Relaxed structures: R-3m MgCN2(01-12) on R-3m RbSmS2(10-11)

4 cells of MgCN2(01-12) on 2 of RbSmS2(10-11), with [4-3-11] along [01-1-1]; the film is strained by +0.6% and −3.3% in the plane and +1.9% along its normal. The learned potential PET-MAD placed the film on the substrate, for up to three pairs of terminations. DFT then relaxed up to 6 Å on each side of the interface, with the rest of the substrate held and the rest of the film rigid, and the same atoms of each slab alone.

The interface (28 C, 28 Mg, 56 N, 12 Rb, 24 S and 12 Sm atoms), relaxed in r2SCAN+rVV10:
160
Lattice="-2.0691 7.7253 0 -8.2766 0 0 0 0 53.76" pbc="T T F"
Rb -6.235 4.866 6.992
S -8.242 7.134 7.983
S -4.176 7.082 8.011
Sm -8.291 0.655 9.058
Sm -4.128 0.727 9.109
S -2.051 2.425 9.848
S -6.226 2.498 9.784
Rb -8.337 4.943 10.485
Rb -4.076 4.928 10.504
S -6.219 7.459 11.541
S -2.057 7.461 11.526
Sm -6.21 1.433 12.377
Sm -2.065 1.41 12.392
S -8.277 3.041 13.264
S -4.138 3.041 13.264
Rb -6.207 5.508 14.087
Rb -2.069 5.508 14.087
S -6.207 0.251 14.91
S -2.069 0.251 14.91
Sm -8.277 1.923 15.858
Sm -4.138 1.923 15.858
S -6.207 3.595 16.805
S -2.069 3.595 16.805
Rb -8.277 6.063 17.628
Rb -4.138 6.063 17.628
S -8.277 0.805 18.451
S -4.138 0.805 18.451
Sm -6.207 2.477 19.398
Sm -2.069 2.477 19.398
S -8.277 4.15 20.346
S -4.138 4.15 20.346
Rb -6.207 6.617 21.169
Rb -2.069 6.617 21.169
S -6.207 1.359 21.992
S -2.069 1.359 21.992
Sm -8.285 3.011 22.936
Sm -4.128 3.007 22.92
S -6.219 4.751 23.806
S -2.059 4.702 23.88
Rb -4.064 7.225 24.703
Rb -8.372 7.183 24.9
S -8.278 1.96 25.495
S -4.131 1.903 25.562
Sm -6.192 3.697 26.27
Sm -2.077 3.698 26.439
S -4.151 5.223 27.159
S -8.214 4.947 27.656
Rb -6.182 7.472 27.99
N -0.574 1.494 29.907
N -3.112 3.379 29.876
N -5.752 5.383 30.135
N -8.35 7.349 30.066
C -8.074 2.319 30.346
C -2.413 4.26 30.348
Mg -7.869 5.229 30.292
C -5.515 0.459 30.484
Mg -5.165 3.402 30.537
C -4.989 6.236 30.514
Mg -2.12 7.233 30.494
Mg -2.552 1.49 30.612
N -4.689 1.305 30.849
N -7.292 3.156 30.808
N -1.706 5.14 30.841
N -4.217 7.133 30.87
N -4.986 3.626 32.628
N -7.61 5.559 32.558
N -10.194 7.511 32.614
N -2.42 1.717 32.672
Mg -7.104 3.516 33.035
Mg -9.688 5.447 33.044
C -7.375 0.618 33.096
Mg -4.527 1.559 33.091
C -1.666 2.559 33.132
C -4.25 4.471 33.111
C -6.87 6.387 33.062
Mg -4.015 7.365 33.091
N -6.625 1.453 33.577
N -0.913 3.399 33.588
N -3.512 5.315 33.59
N -6.125 7.22 33.566
N -4.235 1.905 35.23
N -6.821 3.837 35.23
N -9.408 5.768 35.23
N -3.718 7.699 35.23
C -0.963 0.851 35.734
Mg -6.391 1.817 35.734
C -3.55 2.782 35.734
Mg -8.978 3.748 35.734
C -6.136 4.713 35.734
Mg -3.288 5.68 35.734
C -8.723 6.645 35.734
Mg -5.874 7.611 35.734
N -8.552 1.726 36.237
N -2.862 3.658 36.237
N -5.449 5.589 36.237
N -8.035 7.52 36.237
N -3.578 0.148 37.889
N -6.165 2.079 37.889
N -8.751 4.01 37.889
N -3.061 5.942 37.889
Mg -5.735 0.06 38.392
C -2.893 1.025 38.393
Mg -8.321 1.991 38.392
C -5.479 2.956 38.393
Mg -2.631 3.922 38.392
C -8.066 4.887 38.393
Mg -5.217 5.854 38.392
C -2.376 6.818 38.393
N -2.205 1.9 38.895
N -4.792 3.832 38.895
N -7.378 5.763 38.895
N -9.965 7.694 38.895
N -5.508 0.321 40.547
N -8.094 2.253 40.547
N -2.404 4.184 40.547
N -4.99 6.115 40.547
Mg -7.664 0.233 41.051
C -4.822 1.198 41.051
Mg -1.974 2.164 41.051
C -7.409 3.13 41.051
Mg -4.56 4.096 41.051
C -1.719 5.061 41.051
Mg -7.147 6.027 41.051
C -4.305 6.992 41.051
N -1.549 0.143 41.554
N -4.135 2.074 41.554
N -6.721 4.005 41.554
N -9.308 5.937 41.554
N -7.424 0.615 43.189
N -1.734 2.546 43.189
N -4.32 4.477 43.189
N -6.907 6.409 43.189
Mg -1.249 0.495 43.721
C -6.684 1.454 43.671
Mg -3.835 2.426 43.721
C -0.994 3.386 43.671
Mg -6.422 4.358 43.721
C -3.58 5.317 43.671
Mg -9.008 6.289 43.721
C -6.167 7.248 43.671
N -3.358 0.359 44.155
N -5.944 2.29 44.155
N -8.531 4.221 44.155
N -2.84 6.153 44.155
N -1.042 0.779 45.937
N -3.628 2.711 45.937
N -6.215 4.642 45.937
N -8.801 6.573 45.937
Mg -3.167 0.619 46.267
Mg -5.754 2.55 46.267
Mg -8.34 4.481 46.267
Mg -2.65 6.413 46.267
C -8.552 1.643 46.379
C -2.862 3.575 46.379
C -5.449 5.506 46.379
C -8.035 7.437 46.379
N -5.212 0.563 46.789
N -7.798 2.494 46.789
N -2.108 4.426 46.789
N -4.695 6.357 46.789

The slab of R-3m RbSmS2(10-11) alone (12 Rb, 24 S and 12 Sm atoms), relaxed in r2SCAN+rVV10:
48
Lattice="-2.0691 7.7253 0 -8.2766 0 0 0 0 34.56" pbc="T T F"
Rb -6.235 4.866 6.629
S -8.242 7.134 7.619
S -4.176 7.082 7.648
Sm -8.291 0.655 8.694
Sm -4.128 0.727 8.746
S -6.226 2.498 9.421
S -2.051 2.425 9.484
Rb -8.337 4.943 10.121
Rb -4.076 4.928 10.14
S -6.219 7.459 11.177
S -2.057 7.461 11.162
Sm -6.21 1.433 12.013
Sm -2.065 1.41 12.028
S -8.277 3.041 12.901
S -4.138 3.041 12.901
Rb -6.207 5.508 13.724
Rb -2.069 5.508 13.724
S -6.207 0.251 14.547
S -2.069 0.251 14.547
Sm -8.277 1.923 15.494
Sm -4.138 1.923 15.494
S -6.207 3.595 16.442
S -2.069 3.595 16.442
Rb -8.277 6.063 17.265
Rb -4.138 6.063 17.265
S -8.277 0.805 18.087
S -4.138 0.805 18.087
Sm -6.207 2.477 19.035
Sm -2.069 2.477 19.035
S -8.277 4.15 19.982
S -4.138 4.15 19.982
Rb -6.207 6.617 20.805
Rb -2.069 6.617 20.805
S -6.207 1.359 21.628
S -2.069 1.359 21.628
Sm -8.279 3.012 22.562
Sm -4.136 2.993 22.566
S -6.195 4.743 23.436
S -2.081 4.742 23.447
Rb -8.328 7.232 24.451
Rb -4.088 7.22 24.465
S -4.118 1.912 25.227
S -8.3 1.982 25.155
Sm -6.219 3.731 25.923
Sm -2.056 3.801 25.968
S -8.238 5.162 27.03
S -4.175 5.119 27.056
Rb -6.189 7.405 28.019

The strained slab of R-3m MgCN2(01-12) alone (28 C, 28 Mg and 56 N atoms), relaxed in r2SCAN+rVV10:
112
Lattice="-2.0691 7.7253 0 -8.2766 0 0 0 0 30.24" pbc="T T F"
N -0.561 1.5 6.705
N -3.147 3.431 6.705
N -5.733 5.362 6.705
N -8.32 7.294 6.705
C -5.497 0.421 7.123
C -8.083 2.352 7.123
C -2.393 4.283 7.123
C -4.979 6.215 7.123
Mg -2.602 1.451 7.251
Mg -5.188 3.383 7.251
Mg -7.775 5.314 7.251
Mg -2.085 7.245 7.251
N -4.73 1.286 7.564
N -7.316 3.217 7.564
N -1.626 5.149 7.564
N -4.212 7.08 7.564
N -2.415 1.708 9.351
N -5.002 3.639 9.351
N -7.588 5.57 9.351
N -10.175 7.502 9.351
C -7.36 0.614 9.833
Mg -4.519 1.573 9.792
C -1.67 2.545 9.833
Mg -7.105 3.504 9.792
C -4.256 4.477 9.833
Mg -9.692 5.435 9.792
C -6.843 6.408 9.833
Mg -4.002 7.367 9.792
N -6.614 1.452 10.313
N -0.924 3.383 10.313
N -3.511 5.315 10.313
N -6.097 7.246 10.313
N -4.223 1.915 11.959
N -6.81 3.846 11.959
N -9.396 5.777 11.959
N -3.706 7.709 11.959
C -0.952 0.86 12.462
Mg -6.38 1.827 12.462
C -3.538 2.792 12.462
Mg -8.966 3.758 12.462
C -6.125 4.723 12.462
Mg -3.276 5.689 12.462
C -8.711 6.654 12.462
Mg -5.863 7.621 12.462
N -8.541 1.736 12.965
N -2.851 3.667 12.965
N -5.437 5.599 12.965
N -8.024 7.53 12.965
N -3.567 0.157 14.617
N -6.153 2.089 14.617
N -8.739 4.02 14.617
N -3.049 5.951 14.617
Mg -5.723 0.069 15.121
C -2.881 1.034 15.121
Mg -8.31 2 15.121
C -5.468 2.965 15.121
Mg -2.619 3.932 15.121
C -8.054 4.897 15.121
Mg -5.206 5.863 15.121
C -2.364 6.828 15.121
N -2.194 1.91 15.623
N -4.78 3.841 15.623
N -7.367 5.772 15.623
N -9.953 7.704 15.623
N -5.496 0.331 17.276
N -8.083 2.262 17.276
N -2.393 4.194 17.276
N -4.979 6.125 17.276
Mg -7.653 0.243 17.779
C -4.811 1.208 17.779
Mg -1.963 2.174 17.779
C -7.397 3.139 17.779
Mg -4.549 4.106 17.779
C -1.707 5.07 17.779
Mg -7.136 6.037 17.779
C -4.294 7.002 17.779
N -1.537 0.152 18.282
N -4.124 2.084 18.282
N -6.71 4.015 18.282
N -9.296 5.946 18.282
N -7.413 0.624 19.918
N -1.722 2.556 19.918
N -4.309 4.487 19.918
N -6.895 6.418 19.918
Mg -1.238 0.505 20.45
C -6.673 1.464 20.4
Mg -3.824 2.436 20.45
C -0.983 3.395 20.4
Mg -6.41 4.367 20.45
C -3.569 5.326 20.4
Mg -8.997 6.299 20.45
C -6.155 7.258 20.4
N -3.346 0.369 20.883
N -5.933 2.3 20.883
N -8.519 4.231 20.883
N -2.829 6.162 20.883
N -1.03 0.789 22.665
N -3.617 2.72 22.665
N -6.203 4.651 22.665
N -8.79 6.583 22.665
Mg -3.156 0.628 22.995
Mg -5.742 2.56 22.995
Mg -8.329 4.491 22.995
Mg -2.639 6.422 22.995
C -8.541 1.653 23.108
C -2.851 3.584 23.108
C -5.437 5.516 23.108
C -8.024 7.447 23.108
N -5.201 0.573 23.517
N -7.787 2.504 23.517
N -2.097 4.435 23.517
N -4.683 6.367 23.517
